Relaxed structures from a DFT study of interstitial H near the interface of amorphous HfO2 on amorphous InGaZnO4

They can include metastable forms and reference structures, such as a clean host or a free molecule. Learned potentials proposed many of the starting structures, and made any amorphous part.

A periodic cell (Ga20HHf40In20O160Zn20, charge -1), relaxed in r2SCAN:
261
Lattice="11 0 0 0 11 0 0 0 26.3517" pbc="T T T"
O 7.858 1.014 0.034
In 1.767 9.225 0.265
O 4.456 5.563 0.378
O 5.116 0.07 0.451
O 3.524 8.199 0.612
O 10.275 5.4 0.745
Ga 0.859 4.329 0.751
In 9.492 2.209 0.863
Zn 5.126 2.009 0.998
O 0.623 7.618 1.073
Zn 7.046 7.465 1.468
O 7.455 9.772 1.467
O 7.202 5.426 1.715
In 1.782 0.955 1.841
O 8.982 7.478 1.778
In 4.924 9.486 1.776
In 9.533 9.689 1.879
O 0.629 10.155 1.864
Zn 7.189 0.612 2.019
O 0.694 2.77 1.967
O 1.788 5.253 2.136
In 3.701 6.439 2.065
O 3.573 2.039 2.224
Ga 9.042 5.495 2.183
O 6.516 2.405 2.351
O 9.223 0.899 2.545
O 9.186 3.637 2.655
O 5.427 7.644 2.698
O 3.143 10.296 2.722
Ga 0.834 6.91 2.773
Zn 6.205 4.226 2.936
Zn 2.936 3.656 2.997
H 2.459 7.535 2.965
O 5.883 10.733 3.425
O 4.476 4.856 3.468
O 10.402 5.9 3.564
Zn 4.237 0.764 3.68
In 0.106 3.861 3.748
Ga 1.624 9.674 3.687
Zn 8.075 2.454 3.798
O 0.391 8.297 3.994
O 9.018 9.687 3.98
O 1.164 0.55 4.063
O 7.729 6.042 4.445
In 10.126 0.462 4.59
In 9.176 7.664 4.587
O 1.974 3.955 4.678
In 5.742 7.201 4.708
Ga 7.121 10.265 4.746
O 6.725 3.368 4.952
O 3.62 6.877 4.983
O 8.136 0.884 5.21
O 10.287 2.643 5.199
O 3.763 1.675 5.314
O 7.161 8.534 5.319
O 2.418 9.593 5.414
In 3.635 4.858 5.56
Ga 7.29 4.883 5.817
Zn 5.476 2.121 5.95
In 2.061 0.651 6.089
Ga 3.039 8.073 6.213
O 6.063 0.074 6.253
O 5.654 5.645 6.276
O 0.009 10.691 6.43
O 9.871 7.546 6.554
Zn 0.368 8.78 6.785
Ga 10.651 3.084 6.942
O 4.727 8.473 6.883
Ga 7.699 0.987 7.061
O 8.329 4.902 7.348
O 1.777 7.479 7.391
Ga 4.936 10.204 7.418
O 0.06 4.791 7.473
O 0.998 1.915 7.609
O 3.272 4.55 7.586
Ga 9.727 6.112 7.632
O 6.441 2.28 7.66
Zn 5.641 6.975 7.719
O 9.203 2.186 7.752
O 3.213 10.843 7.754
O 8.488 10.6 8.005
Zn 1.725 5.65 8.108
In 10.409 0.407 8.396
O 7.274 7.243 8.707
O 0.629 9.589 8.844
In 7.799 3.479 8.884
O 5.797 10.445 9.02
Zn 2.031 2.292 9.162
In 7.582 9.2 9.21
Ga 2.422 10.055 9.248
Ga 4.209 4.566 9.256
O 4.543 6.466 9.257
O 10.288 6.704 9.348
Zn 5.497 1.419 9.404
O 3.934 2.71 9.548
O 6.112 4.491 9.999
O 3.657 8.939 10.012
O 2.41 5.437 10.108
Ga 10.923 8.38 10.075
O 7.181 1.978 10.245
O 2.164 0.5 10.309
O 10.095 0.939 10.38
Ga 3.179 7.173 10.535
O 9.024 3.996 10.56
In 6.347 6.609 10.557
O 9.284 9.062 10.583
Ga 9.642 5.716 10.781
O 1.337 2.794 10.935
O 1.411 7.925 11.076
O 6.513 8.789 11.063
Ga 4.954 9.868 11.088
O 5.073 0.699 11.282
In 8.309 0.663 11.331
Zn 0.639 0.623 11.542
In 3.401 1.86 11.572
Ga 1.717 4.441 11.631
O 8.195 6.449 11.63
Zn 6.774 3.358 11.673
O 0.009 5.232 11.906
O 4.559 6.772 11.882
O 3.503 3.942 12.134
In 9.878 3.242 12.417
In 8.588 8.468 12.533
O 0.279 9.96 12.549
O 4.272 9.455 12.779
O 7.941 2.183 12.861
Ga 4.477 5.247 12.88
Ga 1.065 8.34 12.959
O 8.066 10.521 13.003
O 6.199 4.542 13.124
O 10.794 1.571 13.177
O 2.667 1.036 13.33
O 2.023 6.704 13.442
O 10.399 7.498 13.355
Zn 5.536 8.276 13.488
O 1.191 3.931 13.586
Zn 7.775 5.803 13.698
O 7.234 7.641 13.836
Zn 10.29 10.737 13.944
O 9.403 4.607 13.969
Hf 0.233 5.735 14.123
Zn 3.304 10.339 14.151
Hf 1.441 2.138 14.46
Hf 7.429 0.98 14.604
O 4.272 5.531 14.71
O 1.865 8.875 14.725
O 5.662 2.266 15.046
Hf 2.998 7.148 15.262
O 4.717 8.233 15.315
Hf 5.684 4.244 15.384
O 8.982 10.895 15.367
O 0.68 0.33 15.506
O 7.358 5.21 15.649
O 8.432 2.364 15.709
O 6.109 10.842 15.712
O 2.887 2.638 15.84
O 1.656 5.67 15.823
O 0.089 2.805 15.915
O 10.207 6.026 15.903
O 3.369 10.753 16.054
Hf 9.203 4.275 16.178
Hf 4.537 1.285 16.519
Hf 10.007 1.167 16.566
Hf 1.31 9.749 16.709
Hf 5.848 9.054 16.774
O 7.521 8.056 16.919
O 2.406 7.869 17.127
O 10.811 8.27 17.122
O 5.395 4.263 17.314
Hf 0.607 6.422 17.447
Hf 1.781 3.369 17.479
O 10.894 4.347 17.643
O 10.492 10.615 17.804
O 8.313 4.619 17.935
O 5.093 7.409 17.89
O 5.863 1.468 18.033
Hf 6.757 6.117 18.136
Hf 9.047 8.759 18.136
O 9.337 1.979 18.302
O 3.48 2.284 18.258
O 2.26 10.277 18.337
O 2.121 5.16 18.548
O 5.109 9.919 18.522
O 7.961 10.406 18.545
O 1.031 1.992 18.644
Hf 3.542 8.502 19.001
Hf 5.24 3.217 19.149
O 8.13 7.183 19.187
Hf 9.833 3.772 19.291
O 10.59 6.141 19.307
Hf 9.684 0.415 19.646
Hf 2.554 0.847 19.679
O 5.832 5.301 19.669
O 1.657 7.78 19.679
Hf 6.321 0.251 19.753
O 9.981 8.991 19.959
O 6.848 2.5 20.18
O 4.559 1.262 20.365
Hf 1.396 5.782 20.382
O 8.613 4.758 20.498
O 0.529 0.175 20.594
O 4.258 7.586 20.636
O 2.991 9.921 20.607
O 0.424 4.046 20.697
O 9.681 2.214 20.786
O 4.16 3.822 20.76
O 8.12 0.167 20.916
Hf 9.267 6.64 20.908
Hf 0.79 9.131 21.056
O 2.269 2.002 21.379
O 5.996 9.911 21.436
Hf 4.679 5.705 21.572
O 0.159 7.011 21.748
Hf 7.585 3.52 21.772
O 7.933 7.797 21.834
Hf 0.383 2.272 21.89
O 2.547 5.936 21.994
O 6.524 5.181 22.249
Hf 4.184 9.214 22.235
Hf 4.136 2.313 22.299
Hf 7.946 9.75 22.373
O 2.07 8.675 22.612
O 10.107 9.545 22.557
O 4.008 0.217 22.825
O 8.972 5.575 22.83
O 6.167 2.407 22.864
O 5.094 7.363 23.058
O 4.15 4.262 23.169
O 0.588 0.814 23.437
O 8.696 2.915 23.359
O 0.432 3.422 23.513
Hf 7.295 6.684 23.545
Hf 1.491 6.952 23.488
O 8.514 0.059 24.012
O 7.303 8.725 24.074
O 3.268 2.12 24.305
Hf 10.413 10.392 24.402
O 6.1 0.288 24.545
Hf 9.669 4.488 24.477
O 3.986 9.238 24.461
Hf 7.275 1.998 24.615
O 0.074 6.052 24.654
O 2.948 6.289 24.696
O 5.921 5.795 24.83
Hf 4.104 0.211 24.861
O 0.592 8.626 24.924
Hf 1.175 2.051 24.984
Hf 3.962 4.27 25.129
O 8.516 6.308 25.219
Hf 4.602 7.375 25.226
O 5.545 3.009 25.713
O 8.209 3.582 25.727
Hf 7.263 10.001 25.727
O 10.797 0.78 25.919
O 10.755 3.281 25.883
O 2.242 3.668 26.034
O 9.316 9.274 25.972
O 2.354 0.313 26.102
Hf 10.146 7.271 26.07
Zn 6.772 4.806 26.279
O 6.078 8.334 26.345

A periodic cell (Ga20HHf40In20O160Zn20, net moment 1 μB), relaxed in r2SCAN:
261
Lattice="11 0 0 0 11 0 0 0 26.3517" pbc="T T T"
O 6.083 8.346 0.033
O 7.832 0.989 0.089
In 1.756 9.232 0.257
O 4.458 5.579 0.379
O 5.139 0.076 0.456
O 3.507 8.198 0.604
Ga 0.862 4.353 0.757
O 10.272 5.431 0.772
In 9.501 2.233 0.872
Zn 5.102 2.035 0.976
O 0.568 7.667 1.099
Zn 7.022 7.439 1.502
O 7.461 9.797 1.494
O 7.198 5.416 1.714
In 1.785 0.978 1.839
O 8.936 7.502 1.822
In 4.881 9.478 1.752
In 9.577 9.695 1.879
O 0.654 10.18 1.868
Zn 7.157 0.622 1.969
O 0.695 2.791 1.976
O 1.784 5.281 2.142
In 3.707 6.432 2.079
O 3.579 2.056 2.212
Ga 9.039 5.506 2.207
O 6.538 2.395 2.317
O 9.193 0.907 2.54
O 9.189 3.651 2.662
O 5.418 7.667 2.712
O 3.167 10.327 2.722
Ga 0.837 6.933 2.783
H 2.466 7.566 2.939
Zn 2.936 3.663 3
Zn 6.232 4.218 2.97
O 5.946 10.8 3.369
O 4.487 4.842 3.459
O 10.4 5.922 3.574
Zn 4.25 0.785 3.667
Ga 1.649 9.689 3.693
Zn 8.131 2.445 3.825
In 0.11 3.881 3.761
O 0.415 8.317 4.007
O 9.048 9.697 3.967
O 1.179 0.564 4.064
O 7.719 6.04 4.433
In 10.151 0.453 4.61
In 9.171 7.669 4.586
O 1.978 3.955 4.675
In 5.729 7.214 4.732
Ga 7.153 10.283 4.731
O 6.735 3.367 4.918
O 3.607 6.861 4.961
O 8.16 0.881 5.217
O 10.276 2.647 5.193
O 3.776 1.69 5.296
O 7.173 8.546 5.27
O 2.5 9.616 5.38
In 3.636 4.851 5.569
Ga 7.292 4.88 5.81
Zn 5.489 2.115 5.945
In 2.085 0.648 6.095
O 6.063 0.065 6.213
Ga 3.035 8.071 6.191
O 5.653 5.635 6.269
O 0.04 10.673 6.43
O 9.854 7.538 6.555
O 4.747 8.446 6.84
Zn 0.349 8.762 6.818
Ga 10.649 3.079 6.944
Ga 7.708 0.971 7.069
O 8.328 4.884 7.338
O 1.778 7.476 7.369
Ga 4.949 10.18 7.389
O 0.058 4.79 7.462
O 1.003 1.911 7.597
O 6.451 2.268 7.643
O 3.269 4.546 7.588
Ga 9.718 6.103 7.635
Zn 5.635 6.956 7.73
O 3.229 10.821 7.745
O 9.209 2.172 7.754
O 8.508 10.574 7.982
Zn 1.722 5.648 8.111
In 10.419 0.397 8.4
O 7.277 7.229 8.702
O 0.633 9.573 8.843
In 7.797 3.467 8.886
O 5.819 10.437 8.978
Zn 2.029 2.286 9.16
In 7.588 9.189 9.205
Ga 2.43 10.043 9.245
Ga 4.205 4.553 9.263
O 4.542 6.454 9.26
O 10.291 6.696 9.346
Zn 5.492 1.396 9.395
O 3.936 2.694 9.538
O 6.112 4.48 9.998
O 3.665 8.927 10.006
O 2.406 5.429 10.105
Ga 10.925 8.372 10.083
O 7.175 1.963 10.238
O 2.158 0.49 10.297
O 10.091 0.929 10.379
Ga 3.179 7.163 10.541
O 9.023 3.987 10.557
In 6.35 6.599 10.559
O 9.284 9.054 10.582
Ga 9.643 5.707 10.78
O 1.34 2.782 10.933
O 1.416 7.921 11.078
O 6.513 8.784 11.054
Ga 4.948 9.845 11.101
O 5.065 0.674 11.264
In 8.305 0.653 11.33
Zn 0.637 0.616 11.541
In 3.4 1.847 11.565
Ga 1.717 4.429 11.63
O 8.197 6.441 11.628
Zn 6.77 3.35 11.67
O 0.008 5.218 11.905
O 4.561 6.763 11.882
O 3.51 3.933 12.117
In 9.871 3.233 12.417
In 8.591 8.46 12.534
O 0.28 9.955 12.551
O 4.268 9.438 12.788
O 7.935 2.175 12.858
Ga 4.477 5.236 12.878
Ga 1.067 8.336 12.962
O 8.075 10.515 13.007
O 6.2 4.534 13.126
O 10.794 1.566 13.178
O 2.67 1.028 13.329
O 10.401 7.489 13.35
O 2.024 6.7 13.443
Zn 5.536 8.26 13.495
O 1.202 3.926 13.584
Zn 7.777 5.796 13.695
O 7.236 7.633 13.835
Zn 10.283 10.732 13.943
O 9.403 4.599 13.97
Hf 0.234 5.728 14.118
Zn 3.3 10.332 14.154
Hf 1.441 2.132 14.455
Hf 7.431 0.977 14.607
O 4.27 5.523 14.708
O 1.863 8.868 14.73
O 5.665 2.263 15.05
Hf 2.998 7.139 15.261
O 4.718 8.222 15.32
Hf 5.686 4.241 15.382
O 8.981 10.893 15.375
O 0.679 0.323 15.512
O 8.437 2.363 15.71
O 7.357 5.21 15.654
O 6.109 10.841 15.716
O 2.888 2.627 15.84
O 1.658 5.661 15.825
O 0.097 2.801 15.918
O 10.208 6.024 15.899
O 3.371 10.741 16.059
Hf 9.201 4.275 16.177
Hf 4.534 1.279 16.516
Hf 10.01 1.165 16.569
Hf 1.311 9.743 16.707
Hf 5.843 9.055 16.772
O 7.52 8.066 16.922
O 2.405 7.863 17.131
O 10.809 8.27 17.127
O 5.395 4.269 17.316
Hf 0.605 6.419 17.44
Hf 1.776 3.364 17.472
O 10.893 4.347 17.64
O 10.481 10.614 17.821
O 8.314 4.623 17.94
O 5.091 7.411 17.898
O 5.858 1.47 18.037
Hf 6.752 6.116 18.133
Hf 9.046 8.764 18.137
O 9.337 1.989 18.304
O 3.475 2.283 18.259
O 2.256 10.273 18.343
O 2.12 5.155 18.549
O 5.105 9.921 18.529
O 1.028 1.99 18.649
O 7.961 10.411 18.565
Hf 3.542 8.5 18.997
Hf 5.23 3.22 19.142
O 8.126 7.185 19.183
Hf 9.83 3.79 19.29
O 10.594 6.132 19.31
Hf 9.668 0.433 19.646
Hf 2.545 0.849 19.674
O 5.829 5.302 19.673
O 1.66 7.778 19.684
Hf 6.31 0.253 19.751
O 9.978 8.946 19.978
O 6.837 2.502 20.182
O 4.55 1.264 20.372
Hf 1.397 5.775 20.375
O 8.617 4.778 20.509
O 0.508 0.177 20.603
O 4.257 7.593 20.643
O 2.976 9.919 20.616
O 0.426 4.041 20.705
O 9.662 2.231 20.791
O 4.15 3.825 20.759
O 8.111 0.174 20.93
Hf 9.269 6.674 20.896
Hf 0.798 9.128 21.046
O 2.26 1.998 21.386
O 5.986 9.916 21.446
Hf 4.681 5.707 21.564
Hf 7.587 3.524 21.752
O 0.162 7.02 21.753
O 7.917 7.81 21.836
Hf 0.373 2.271 21.884
O 2.547 5.937 21.994
Hf 4.179 9.213 22.231
Hf 4.123 2.32 22.29
O 6.525 5.181 22.251
Hf 7.932 9.757 22.375
O 2.063 8.68 22.625
O 10.075 9.562 22.581
O 3.996 0.221 22.829
O 8.979 5.601 22.838
O 6.167 2.41 22.875
O 5.093 7.362 23.064
O 4.151 4.264 23.168
O 8.688 2.925 23.352
O 0.578 0.82 23.453
O 0.42 3.425 23.516
Hf 7.293 6.681 23.535
Hf 1.491 6.95 23.472
O 8.494 0.084 24.051
O 7.294 8.725 24.087
O 3.258 2.131 24.308
Hf 10.408 10.405 24.407
O 6.09 0.291 24.543
Hf 9.671 4.487 24.46
O 3.995 9.241 24.47
Hf 7.263 1.999 24.59
O 0.074 6.059 24.661
O 2.953 6.296 24.695
O 5.923 5.797 24.835
Hf 4.092 0.217 24.852
O 0.57 8.64 24.93
Hf 1.171 2.074 24.987
Hf 3.962 4.28 25.126
O 8.504 6.295 25.234
Hf 4.599 7.372 25.224
O 5.551 3.016 25.703
O 8.221 3.549 25.733
Hf 7.245 9.998 25.708
O 10.778 0.812 25.936
O 10.762 3.317 25.894
O 2.247 3.681 26.045
O 9.299 9.282 25.999
O 2.349 0.319 26.103
Hf 10.136 7.271 26.057
Zn 6.796 4.804 26.266

A periodic cell (Ga20HHf40In20O160Zn20, charge -1), relaxed in r2SCAN:
261
Lattice="11 0 0 0 11 0 0 0 26.3517" pbc="T T T"
O 7.843 1.02 0.005
O 6.051 8.355 0.086
In 1.754 9.331 0.22
O 5.182 0.064 0.406
O 4.227 5.64 0.455
H 3.267 5.614 0.617
Ga 0.9 4.374 0.704
O 3.437 8.233 0.711
In 9.446 2.216 0.847
O 10.4 5.644 0.906
Zn 5.275 2.015 0.98
O 0.22 8.021 1.067
O 7.611 9.783 1.509
Zn 7.013 7.579 1.642
O 7.192 5.478 1.706
O 1.933 5.518 1.846
In 4.837 9.594 1.811
In 9.708 9.639 1.839
O 0.758 10.347 1.79
In 1.898 1.078 1.916
O 0.918 2.97 2.027
Zn 7.29 0.611 2.07
O 3.709 2.15 2.168
O 6.716 2.477 2.245
Ga 9.001 5.556 2.292
O 8.841 7.515 2.288
Ga 0.626 6.793 2.387
O 9.288 0.858 2.575
O 9.268 3.684 2.622
In 3.602 6.747 2.639
O 5.413 7.828 2.841
O 3.19 10.445 2.828
Zn 2.951 3.769 2.874
Zn 6.2 4.22 2.91
O 1.87 7.873 3.198
O 4.501 4.896 3.417
O 5.851 10.915 3.365
O 10.485 5.967 3.622
Ga 1.545 9.681 3.599
Zn 4.211 0.941 3.729
Zn 8.163 2.512 3.842
In 0.126 3.892 3.825
O 10.399 9.375 3.9
O 1.227 0.673 4.072
O 2.027 4.157 4.544
O 7.743 6.072 4.517
In 9.215 7.677 4.528
In 10.197 0.45 4.609
In 5.903 7.319 4.842
Ga 6.855 10.477 4.824
O 6.751 3.374 4.944
O 3.727 6.864 4.9
O 7.407 8.777 4.97
O 8.166 0.799 5.189
O 10.214 2.678 5.209
O 3.718 1.792 5.372
O 2.09 9.49 5.438
In 3.737 4.792 5.559
Ga 7.312 4.872 5.859
In 2.026 0.674 6.108
Zn 5.409 2.25 6.058
Ga 3.026 8.054 6.098
O 5.971 0.158 6.303
O 5.694 5.689 6.304
O 9.971 7.582 6.487
O 10.977 10.799 6.499
O 4.805 8.505 6.67
Zn 0.435 8.861 6.806
Ga 10.644 3.112 6.965
Ga 7.746 1.05 7.078
O 0.11 4.827 7.415
O 8.371 4.941 7.371
O 1.883 7.481 7.399
Ga 4.898 10.185 7.453
O 1.005 1.974 7.632
O 3.328 4.54 7.592
Ga 9.79 6.151 7.587
O 6.467 2.322 7.674
O 3.161 10.755 7.71
O 9.198 2.223 7.775
Zn 5.57 7.001 7.756
O 8.467 10.642 8.03
Zn 1.783 5.65 8.07
In 10.398 0.447 8.46
O 7.226 7.306 8.696
O 0.611 9.578 8.848
In 7.794 3.536 8.914
O 5.759 10.442 9.037
Zn 2.031 2.305 9.19
Ga 4.213 4.558 9.285
O 4.527 6.482 9.28
O 10.289 6.708 9.337
In 7.589 9.236 9.257
Ga 2.4 10.029 9.257
Zn 5.503 1.418 9.42
O 3.941 2.69 9.57
O 6.094 4.513 10.044
O 3.657 8.931 10.014
O 2.429 5.409 10.132
Ga 10.919 8.364 10.08
O 2.174 0.485 10.312
O 7.168 2.012 10.256
O 10.067 0.972 10.445
O 9.049 3.997 10.567
In 6.354 6.626 10.56
Ga 3.169 7.165 10.552
O 9.294 9.057 10.621
Ga 9.661 5.716 10.777
O 1.339 2.764 10.981
O 1.411 7.917 11.091
O 6.509 8.796 11.109
Ga 4.936 9.863 11.104
In 8.235 0.622 11.323
O 5.112 0.686 11.328
Zn 0.639 0.621 11.553
In 3.418 1.835 11.584
Ga 1.724 4.422 11.647
O 8.205 6.438 11.636
Zn 6.736 3.336 11.7
O 0.018 5.228 11.921
O 4.564 6.767 11.909
O 3.515 3.915 12.158
In 9.854 3.203 12.393
In 8.581 8.445 12.552
O 0.324 9.973 12.587
O 4.237 9.426 12.782
O 7.911 2.154 12.879
Ga 4.48 5.231 12.883
Ga 1.064 8.333 12.967
O 8.13 10.511 13.055
O 10.781 1.569 13.225
O 6.203 4.527 13.165
O 2.681 1.023 13.351
O 10.402 7.493 13.379
Zn 5.512 8.223 13.449
O 2.02 6.695 13.462
O 1.211 3.931 13.602
Zn 7.787 5.79 13.691
O 7.217 7.617 13.851
Zn 10.222 10.727 13.912
O 9.399 4.58 13.978
Hf 0.227 5.717 14.115
Zn 3.285 10.315 14.15
Hf 1.434 2.128 14.442
Hf 7.441 0.972 14.616
O 4.264 5.504 14.722
O 1.859 8.851 14.755
O 5.671 2.255 15.055
Hf 2.994 7.115 15.268
O 4.711 8.201 15.305
Hf 5.693 4.235 15.371
O 8.98 10.884 15.414
O 0.691 0.322 15.536
O 8.45 2.36 15.715
O 7.356 5.215 15.688
O 6.101 10.828 15.709
O 2.891 2.613 15.839
O 1.655 5.635 15.843
O 0.112 2.805 15.931
O 10.205 6.014 15.908
O 3.376 10.712 16.063
Hf 9.2 4.266 16.181
Hf 4.524 1.264 16.494
Hf 10.028 1.159 16.57
Hf 5.831 9.041 16.742
Hf 1.306 9.726 16.689
O 7.509 8.047 16.914
O 2.402 7.839 17.14
O 10.804 8.258 17.122
O 5.391 4.278 17.314
Hf 0.601 6.408 17.439
Hf 1.766 3.354 17.452
O 10.885 4.336 17.654
O 10.467 10.595 17.831
O 5.085 7.397 17.892
O 5.848 1.458 18.016
O 8.312 4.609 17.961
Hf 6.75 6.106 18.104
Hf 9.037 8.752 18.118
O 3.47 2.274 18.248
O 9.331 1.983 18.298
O 2.248 10.246 18.336
O 5.101 9.907 18.512
O 1.027 1.959 18.617
O 2.113 5.139 18.553
O 7.95 10.396 18.554
Hf 3.537 8.49 18.984
Hf 5.223 3.214 19.108
O 8.116 7.175 19.175
Hf 9.816 3.789 19.296
O 10.583 6.116 19.316
Hf 9.649 0.426 19.628
Hf 2.544 0.833 19.639
Hf 6.3 0.233 19.721
O 5.849 5.293 19.675
O 1.659 7.761 19.681
O 9.966 8.893 19.97
O 6.84 2.5 20.133
O 4.55 1.253 20.35
Hf 1.378 5.754 20.366
O 0.494 0.162 20.592
O 8.636 4.786 20.553
O 4.267 7.595 20.642
O 2.984 9.914 20.598
O 4.149 3.824 20.727
O 0.426 4.017 20.714
O 9.673 2.204 20.763
O 8.091 0.163 20.91
Hf 9.251 6.708 20.898
Hf 0.786 9.114 21.023
O 2.257 1.984 21.344
O 5.969 9.911 21.429
Hf 4.675 5.71 21.529
Hf 7.52 3.53 21.71
O 0.155 7.012 21.747
O 7.871 7.81 21.85
Hf 0.372 2.221 21.854
O 2.552 5.936 21.97
Hf 4.119 2.298 22.244
Hf 4.169 9.209 22.228
O 6.496 5.192 22.278
Hf 7.888 9.772 22.38
O 10.064 9.544 22.546
O 2.074 8.679 22.588
O 3.994 0.207 22.813
O 6.141 2.392 22.824
O 8.941 5.662 22.883
O 4.149 4.272 23.117
O 5.086 7.367 23.095
O 8.677 2.908 23.249
O 0.62 0.814 23.433
Hf 1.517 6.959 23.443
O 0.376 3.391 23.504
Hf 7.213 6.716 23.551
O 8.511 0.113 23.967
O 7.254 8.742 24.1
O 3.278 2.151 24.246
Hf 9.696 4.41 24.323
Hf 10.39 10.421 24.353
O 6.113 0.261 24.494
Hf 7.278 1.967 24.549
O 3.944 9.258 24.512
O 0.069 6.03 24.593
O 2.939 6.328 24.692
Hf 4.118 0.25 24.837
O 5.831 5.783 24.94
O 0.605 8.633 24.861
Hf 1.189 2.067 25
Hf 4.057 4.227 25.049
O 8.444 6.331 25.289
Hf 4.537 7.424 25.318
O 5.569 2.957 25.631
O 8.255 3.569 25.623
Hf 7.242 10.006 25.77
O 10.75 0.842 25.874
O 10.76 3.368 25.941
O 2.276 3.717 25.948
Hf 10.135 7.295 25.862
O 9.281 9.259 25.871
O 2.37 0.419 26.06
Zn 7.041 4.957 26.225
